Relaxed crystal structures

Zn3N4Te (Pmn21), relaxed in r2SCAN:
{"group": "Pmn2_1", "cell": {"a": 6.571, "b": 5.695, "c": 5.372}, "sites": [["Zn", "2a", 0, 0.166, 0], ["Zn", "4b", 0.2494, 0.3329, 0.5], ["Te", "2a", 0, 0.8318, 0.4986], ["N", "2a", 0, 0.1528, 0.6204], ["N", "2a", 0, 0.8286, 0.1369], ["N", "4b", 0.2415, 0.6699, 0.6204]]}

Zn3N4Se (Pmn21), relaxed in r2SCAN:
{"group": "Pmn2_1", "cell": {"a": 6.378, "b": 5.533, "c": 5.233}, "sites": [["Zn", "2a", 0, 0.1557, 0], ["Zn", "4b", 0.2479, 0.3281, 0.4984], ["Se", "2a", 0, 0.8268, 0.4983], ["N", "2a", 0, 0.1268, 0.6125], ["N", "2a", 0, 0.8222, 0.1621], ["N", "4b", 0.2273, 0.6759, 0.6118]]}
